Relaxed structures from a DFT study of interstitial H near the interface of SiO2 on the polar faces of 4H-SiC

They can include metastable forms and reference structures, such as a clean host or a free molecule. Learned potentials proposed many of the starting structures, and made any amorphous part.

A periodic cell (C182H17O126Si240, charge +1), relaxed in HSE06:
565
Lattice="10.6704 11.089 0 -11.524 11.089 0 -0.8096 0.6209 25.9901" pbc="T T T"
C 4.056 4.632 0.511
C 3.629 15.723 0.51
C 3.164 7.622 0.632
C 2.737 18.713 0.637
C 0.965 5.298 0.731
C -4.947 6.862 0.712
C 6.153 6.86 0.709
C -2.829 9.03 0.71
C 8.27 9.029 0.71
C -3.565 12.135 0.741
C 7.534 12.134 0.741
C -6.593 12.721 0.657
C 4.504 12.721 0.656
C 0.539 16.389 0.732
C 1.883 2.38 0.773
C -1.087 3.05 0.803
C -1.917 6.066 0.813
C 0.175 8.287 0.81
C -5.796 9.816 0.791
C 5.301 9.815 0.79
C -8.783 10.56 0.772
C 2.312 10.559 0.767
C -0.679 11.201 0.774
C 10.421 11.202 0.779
C 1.455 13.47 0.768
C -1.513 14.14 0.801
C -4.495 14.978 0.789
C 6.602 14.98 0.788
C -2.342 17.156 0.814
C -0.248 19.378 0.816
Si 2.748 5.848 1.175
Si -7.899 13.984 1.24
Si 3.196 13.989 1.232
Si 2.321 16.942 1.177
Si -6.226 8.086 1.339
Si 4.873 8.081 1.33
Si 1.887 8.814 1.34
Si -4.068 10.326 1.278
Si 7.033 10.325 1.272
Si -5.792 16.216 1.298
Si 5.304 16.219 1.298
Si 0.604 3.577 1.395
Si -2.364 4.319 1.398
Si -0.231 6.582 1.442
Si -3.249 7.321 1.354
Si -1.123 9.498 1.38
Si -7.067 11.043 1.37
Si 4.028 11.042 1.36
Si -10.068 11.75 1.391
Si 1.024 11.75 1.38
Si -4.932 13.263 1.359
Si 6.167 13.266 1.353
Si 0.175 14.669 1.393
Si -2.791 15.408 1.398
Si -0.656 17.673 1.444
Si -3.673 18.409 1.353
Si 1.465 19.908 1.352
Si -1.546 20.588 1.385
Si -1.897 12.454 1.505
Si 9.204 12.453 1.508
C 2.747 5.84 3.129
C 2.32 16.932 3.131
C -3.226 7.318 3.237
C -6.224 8.072 3.223
C 4.876 8.066 3.216
C 1.895 8.8 3.23
C -4.067 10.312 3.196
C 7.032 10.31 3.194
C -7.066 11.035 3.248
C 4.028 11.034 3.25
C -4.933 13.239 3.244
C 6.164 13.242 3.241
C -7.907 13.985 3.168
C 3.19 13.991 3.162
C -5.8 16.198 3.201
C 5.296 16.2 3.2
C -3.652 18.407 3.238
C 1.475 19.894 3.24
C 0.616 3.607 3.272
C -2.366 4.356 3.271
C -0.227 6.569 3.295
C -1.103 9.52 3.262
C -10.059 11.756 3.27
C 1.032 11.756 3.26
C -1.927 12.476 3.339
C 9.171 12.476 3.343
C 0.189 14.698 3.271
C -2.792 15.446 3.27
C -0.651 17.66 3.297
C -1.529 20.609 3.267
Si 2.338 4.122 3.825
Si 4.444 6.335 3.824
Si 1.491 7.064 3.849
Si -4.51 8.572 3.837
Si 6.59 8.568 3.832
Si 3.597 9.287 3.834
Si 5.75 11.52 3.839
Si 2.74 12.28 3.827
Si -6.218 14.474 3.846
Si 4.878 14.479 3.841
Si 1.909 15.219 3.823
Si 4.017 17.432 3.826
Si 0.208 1.894 3.927
Si -0.656 4.841 3.895
Si -3.664 5.595 3.856
Si -1.521 7.802 3.889
Si -7.494 9.307 3.869
Si 0.61 10.024 3.874
Si -2.378 10.75 3.9
Si 8.724 10.749 3.902
Si -5.357 11.517 3.865
Si -8.342 12.267 3.861
Si -0.226 12.987 3.92
Si -3.231 13.722 3.893
Si 7.869 13.722 3.893
Si -1.083 15.934 3.895
Si -4.09 16.682 3.856
Si 1.067 18.162 3.855
Si -1.946 18.892 3.891
Si 0.189 21.114 3.885
C 2.341 4.124 5.736
C -3.659 5.595 5.748
C 4.451 6.343 5.73
C 1.489 7.067 5.745
C -4.51 8.566 5.736
C 6.586 8.562 5.735
C 3.593 9.275 5.743
C 5.731 11.503 5.745
C 2.732 12.276 5.744
C -6.214 14.469 5.746
C 4.881 14.472 5.745
C 1.916 15.213 5.738
C -4.085 16.684 5.748
C 4.024 17.433 5.73
C 1.065 18.162 5.75
C 0.195 1.895 5.8
C -0.659 4.846 5.773
C -1.516 7.806 5.77
C -7.493 9.305 5.762
C 0.617 10.028 5.771
C -2.377 10.754 5.78
C 8.715 10.754 5.785
C -5.357 11.505 5.756
C -8.343 12.262 5.763
C -0.233 12.989 5.794
C -3.231 13.721 5.773
C 7.862 13.717 5.776
C -1.083 15.939 5.773
C -1.943 18.896 5.773
C 0.19 21.118 5.778
Si 3.981 11.007 6.168
Si 0.638 3.627 6.382
Si -2.373 4.362 6.374
Si 2.76 5.839 6.383
Si -0.222 6.575 6.369
Si -3.236 7.329 6.362
Si -6.215 8.069 6.371
Si 4.892 8.055 6.373
Si 1.888 8.785 6.38
Si -1.095 9.529 6.396
Si -4.086 10.277 6.396
Si 7.017 10.264 6.396
Si -7.062 11.026 6.392
Si -10.044 11.757 6.406
Si 1.032 11.757 6.395
Si -1.952 12.484 6.385
Si 9.149 12.483 6.39
Si -4.941 13.225 6.378
Si 6.152 13.24 6.377
Si -7.913 13.98 6.388
Si 3.188 13.994 6.391
Si 0.21 14.72 6.381
Si -2.798 15.449 6.373
Si -5.795 16.196 6.361
Si 5.3 16.207 6.362
Si 2.334 16.937 6.384
Si -0.644 17.668 6.372
Si -3.658 18.411 6.364
Si 1.479 19.888 6.391
Si -1.515 20.619 6.402
H 4.885 11.324 7.627
C -2.364 4.359 8.25
C -0.207 6.585 8.244
C -3.233 7.335 8.236
C -2.792 15.447 8.25
C -5.797 16.199 8.243
C 5.3 16.204 8.244
C -0.638 17.673 8.246
C -3.662 18.422 8.238
C 0.646 3.629 8.258
C 2.76 5.842 8.279
C -6.21 8.067 8.265
C 4.889 8.06 8.269
C -9.19 8.799 8.28
C 1.92 8.802 8.268
C -1.081 9.538 8.278
C -4.081 10.281 8.286
C 7.009 10.278 8.294
C -7.062 11.023 8.287
C -10.045 11.761 8.294
C 1.063 11.766 8.281
C -1.943 12.481 8.255
C 9.146 12.48 8.261
C -4.941 13.215 8.259
C 6.146 13.216 8.269
C -7.91 13.975 8.285
C 3.187 13.98 8.292
C 0.219 14.72 8.257
C 2.332 16.935 8.28
C -1.512 20.626 8.284
C 4.093 11.038 8.353
Si -1.932 6.12 8.825
Si -1.483 14.197 8.849
Si -4.53 14.944 8.836
Si 6.571 14.957 8.839
Si -2.358 17.204 8.826
Si -1.054 3.107 8.852
Si 1.054 5.345 8.912
Si -4.931 6.837 8.89
Si -7.907 7.571 8.918
Si 3.193 7.558 8.92
Si 0.199 8.303 8.899
Si -2.8 9.048 8.902
Si -5.787 9.786 8.923
Si -8.764 10.525 8.917
Si 2.313 10.522 8.893
Si -11.759 11.268 8.912
Si -0.664 11.267 8.906
Si -3.648 12.007 8.916
Si 7.452 12.009 8.931
Si -6.64 12.741 8.942
Si -9.612 13.491 8.926
Si 1.481 13.501 8.93
Si -7.488 15.694 8.919
Si 3.607 15.713 8.924
Si 0.627 16.44 8.913
Si -5.353 17.909 8.893
Si -0.226 19.391 8.903
Si -3.218 20.132 8.908
Si 5.349 9.728 8.988
Si 4.46 12.815 9.02
C -1.041 3.094 10.709
C -1.929 6.124 10.67
C -1.467 14.183 10.706
C -4.537 14.936 10.684
C 6.561 14.94 10.687
C -2.358 17.211 10.671
C 1.056 5.344 10.817
C -4.927 6.833 10.783
C -7.901 7.571 10.82
C 3.201 7.567 10.82
C 0.203 8.299 10.784
C -2.796 9.048 10.793
C -5.784 9.786 10.824
C -8.766 10.526 10.803
C 2.351 10.532 10.775
C -11.763 11.276 10.8
C -0.659 11.277 10.792
C -3.64 12.013 10.823
C 7.453 12.013 10.835
C -9.613 13.5 10.829
C 1.487 13.504 10.83
C -7.482 15.698 10.822
C 3.615 15.703 10.826
C 0.628 16.434 10.819
C -5.354 17.918 10.787
C -0.229 19.385 10.79
C -3.224 20.135 10.799
C 5.321 9.775 10.858
C -6.64 12.74 10.867
C 4.459 12.755 10.906
Si -2.358 4.358 11.094
Si -2.789 15.444 11.091
Si -5.321 5.099 11.392
Si -0.252 6.563 11.395
Si -3.21 7.302 11.386
Si -9.197 8.802 11.419
Si 1.906 8.8 11.411
Si -1.079 9.545 11.392
Si -4.074 10.282 11.439
Si -10.048 11.766 11.409
Si 1.053 11.77 11.401
Si -5.749 16.178 11.39
Si -0.682 17.652 11.398
Si -3.637 18.387 11.392
Si -1.504 20.633 11.398
Si -1.503 1.428 11.461
Si 0.608 3.622 11.458
Si 2.768 5.841 11.454
Si 4.906 8.048 11.483
Si -6.193 8.064 11.465
Si 7.035 10.28 11.459
Si -7.072 10.999 11.481
Si 4.032 11.001 11.494
Si -1.933 12.516 11.452
Si -4.915 13.253 11.451
Si 6.194 13.264 11.473
Si -7.92 13.99 11.502
Si 3.17 14.006 11.523
Si 0.177 14.715 11.459
Si 2.339 16.939 11.457
C -2.354 4.339 12.815
C -2.781 15.427 12.813
C -5.275 5.084 13.268
C -0.28 6.535 13.291
C -3.191 7.27 13.278
C -9.216 8.798 13.291
C 1.886 8.802 13.281
C -1.075 9.559 13.256
C -4.073 10.281 13.324
C 7.027 10.281 13.338
C -10.044 11.769 13.263
C 1.058 11.767 13.254
C -5.702 16.169 13.267
C -0.709 17.621 13.295
C -3.619 18.357 13.283
C -1.504 20.647 13.264
C -1.509 1.454 13.432
C 0.568 3.628 13.406
C 2.789 5.86 13.355
C -6.174 8.057 13.403
C 4.924 8.052 13.413
C -7.074 10.981 13.402
C 4.024 10.982 13.406
C -1.936 12.541 13.423
C -4.899 13.267 13.379
C 6.202 13.271 13.394
C 0.14 14.716 13.406
C 2.36 16.95 13.358
C -7.938 14.012 13.461
C 3.157 14.017 13.472
Si -0.897 4.796 13.842
Si -3.453 5.44 13.791
Si -1.497 7.816 13.841
Si -1.328 15.882 13.843
Si -3.882 16.523 13.791
Si -1.924 18.903 13.846
Si -2.732 2.886 13.881
Si -6.539 6.302 13.922
Si 4.559 6.294 13.925
Si 1.426 7.075 13.887
Si -10.475 10.048 13.883
Si 0.622 10.047 13.876
Si -2.364 10.775 13.925
Si 8.738 10.776 13.936
Si -3.164 13.97 13.871
Si 0.996 18.164 13.895
Si 0.231 1.875 13.993
Si 2.249 4.198 14.041
Si -4.429 8.528 13.957
Si 6.67 8.524 13.967
Si -7.539 9.216 14.034
Si 3.558 9.214 14.037
Si -5.351 11.519 13.966
Si 5.749 11.521 13.975
Si -8.359 12.237 13.962
Si 2.737 12.239 13.965
Si -0.198 12.962 13.986
Si -6.172 14.503 13.96
Si 4.927 14.51 13.968
Si 1.818 15.292 14.047
C -2.369 4.414 15.132
C -2.8 15.494 15.129
H 1.268 7.156 15.334
H 0.835 18.235 15.341
O -6.302 6.165 15.548
O 4.796 6.158 15.55
O -1.552 7.946 15.469
O -10.425 10.217 15.525
O 0.673 10.214 15.518
O -1.98 19.032 15.474
O -4.099 8.561 15.585
O 6.999 8.56 15.593
O -7.772 8.938 15.648
O 3.321 8.938 15.649
O -2.356 10.511 15.553
O 8.743 10.511 15.563
O -5.459 11.535 15.58
O 5.631 11.533 15.586
O -8.57 12.117 15.589
O 2.526 12.114 15.59
O 0.004 12.744 15.643
O -6.008 14.718 15.588
O 5.09 14.725 15.595
O 0.432 1.66 15.651
O 1.988 4.49 15.653
O 1.555 15.58 15.658
Si -2.605 9.002 16.122
Si -3.029 20.09 16.13
H -2.385 4.456 16.217
Si -9.993 11.634 16.219
Si 1.101 11.63 16.216
H -2.817 15.533 16.214
Si -6.34 15.999 16.52
Si 4.755 16.009 16.522
H -0.699 1.775 17.093
Si 2.396 5.136 17.092
O 2.44 6.75 17.082
Si -8.026 8.249 17.111
Si 3.071 8.246 17.113
Si -5.308 11.841 17.145
H -1.131 12.865 17.086
Si 1.966 16.229 17.095
O 2.011 17.842 17.084
Si 5.789 11.841 17.152
O -4.076 12.864 17.323
O 7.021 12.865 17.324
O -7.651 15.656 17.397
O 3.445 15.662 17.398
O -4.835 5.284 17.657
O -2.344 8.943 17.688
O -6.64 12.555 17.741
O 4.457 12.554 17.746
O -5.259 16.364 17.654
O -2.769 20.032 17.695
O -6.57 8.191 17.794
O 4.527 8.193 17.794
O -9.877 11.494 17.817
O 1.219 11.49 17.814
O -1.083 1.551 17.949
O -5.037 10.408 17.86
O 6.063 10.408 17.865
O -1.509 12.64 17.944
O -9.024 9.1 18.057
O 2.072 9.096 18.059
O 1.503 4.591 18.324
O 1.074 15.682 18.327
Si -2.92 13.247 18.385
Si 8.176 13.249 18.386
O -2.39 3.782 18.508
O -2.815 14.869 18.509
Si -5.526 9.072 18.639
Si 5.572 9.072 18.641
O -2.156 6.48 18.708
O -2.583 17.568 18.71
Si -2.712 7.987 18.932
Si -9.625 10.32 18.935
Si 1.472 10.319 18.935
Si -3.139 19.075 18.938
O -4.322 8.075 19.037
O -4.749 19.163 19.04
Si -6.979 13.307 19.14
Si 4.118 13.31 19.143
Si -5.654 16.126 19.249
Si -5.227 5.042 19.253
O -8.539 13.696 19.271
O 2.557 13.698 19.272
O -6.051 14.575 19.414
O 5.045 14.579 19.414
Si -2.409 5.074 19.485
Si -2.836 16.162 19.486
Si 1.881 3.712 19.647
Si 1.453 14.802 19.649
H -6.276 5.94 19.724
O 0.065 10.021 19.656
H -6.703 17.026 19.719
O -0.362 21.108 19.655
O -3.351 12.549 19.779
O 7.743 12.552 19.78
O -6.238 9.558 19.989
O 4.859 9.559 19.99
O -3.883 5.23 20.133
O -4.311 16.317 20.132
O 0.526 3.01 20.185
O -8.59 10.657 20.156
O 2.508 10.659 20.154
O 0.098 14.099 20.186
O -2.053 8.595 20.26
O -6.571 12.253 20.282
O 4.525 12.256 20.287
O -2.48 19.681 20.265
O -1.318 4.851 20.646
O -1.745 15.94 20.647
Si -7.043 10.766 20.667
Si 4.054 10.768 20.668
Si -1.01 9.689 20.814
Si -1.436 20.778 20.815
O 2.433 4.657 20.872
O 2.006 15.747 20.874
Si -0.516 3.598 21.289
O -1.853 10.976 21.313
O 9.244 10.976 21.31
Si -2.852 12.253 21.279
Si 8.246 12.253 21.279
Si -0.944 14.687 21.29
O -1.555 2.459 21.736
O -1.983 13.547 21.736
O 1.055 6.696 21.762
O 0.628 17.787 21.765
O -0.242 9.011 22.07
O -0.667 20.103 22.072
Si 1.654 5.244 22.172
O -6.582 10.683 22.219
O 4.516 10.683 22.22
O -4.175 12.026 22.206
O 6.923 12.025 22.207
Si 1.226 16.334 22.173
O 0.413 4.217 22.485
O -0.015 15.306 22.486
Si 0.194 7.632 22.76
Si -0.232 18.724 22.763
Si -5.475 11.529 23.061
Si 5.624 11.528 23.062
O -1.123 6.789 23.222
O -1.55 17.88 23.223
O 2.533 5.494 23.509
O 2.106 16.583 23.51
O -6.3 12.657 23.843
O 4.798 12.657 23.843
O 1.144 7.918 24.047
O -2.269 4.462 24.129
O -2.696 15.553 24.129
O 0.716 19.008 24.051
O -7.405 14.788 24.243
O 3.692 14.789 24.244
O -1.341 2.033 24.34
O -6.024 5.994 24.326
O -7.168 8.184 24.287
O -4.425 8.247 24.303
O 3.933 8.186 24.285
O 2.377 10.116 24.35
O -4.935 10.653 24.296
O 6.163 10.652 24.298
O -1.769 13.123 24.338
O -6.451 17.082 24.325
O -4.85 19.336 24.302
O -8.719 10.117 24.353
O -2.39 10.377 24.357
O -11.1 11.25 24.354
O -0.005 11.251 24.351
O -8.899 12.672 24.385
O 2.199 12.672 24.382
O -2.815 21.467 24.359
Si -1.507 5.876 24.489
Si -1.933 16.967 24.49
Si -7.847 16.262 24.612
Si 3.25 16.264 24.611
Si -5.785 7.516 24.834
Si 5.315 7.514 24.831
Si -8.663 8.563 24.776
Si 2.436 8.561 24.771
Si -3.788 9.676 24.844
Si 7.312 9.675 24.844
Si -7.444 13.291 24.76
Si 3.653 13.291 24.757
Si -9.6 11.324 24.919
Si 1.495 11.323 24.913
Si -1.471 11.63 24.901
Si 9.63 11.63 24.906
Si -2.302 3.122 25.068
Si -2.73 14.212 25.066
O -0.101 5.662 25.312
O -0.528 16.752 25.313
O -2.542 6.764 25.373
O -4.079 13.233 25.358
O 7.019 13.233 25.359
O -2.967 17.856 25.374
H 0.991 3.009 25.669
H -0.658 8.859 25.706
H -6.636 10.448 25.688
H 4.462 10.449 25.687
H 0.561 14.102 25.664
H -5.275 15.586 25.684
H 5.823 15.59 25.683
H -1.077 19.954 25.712
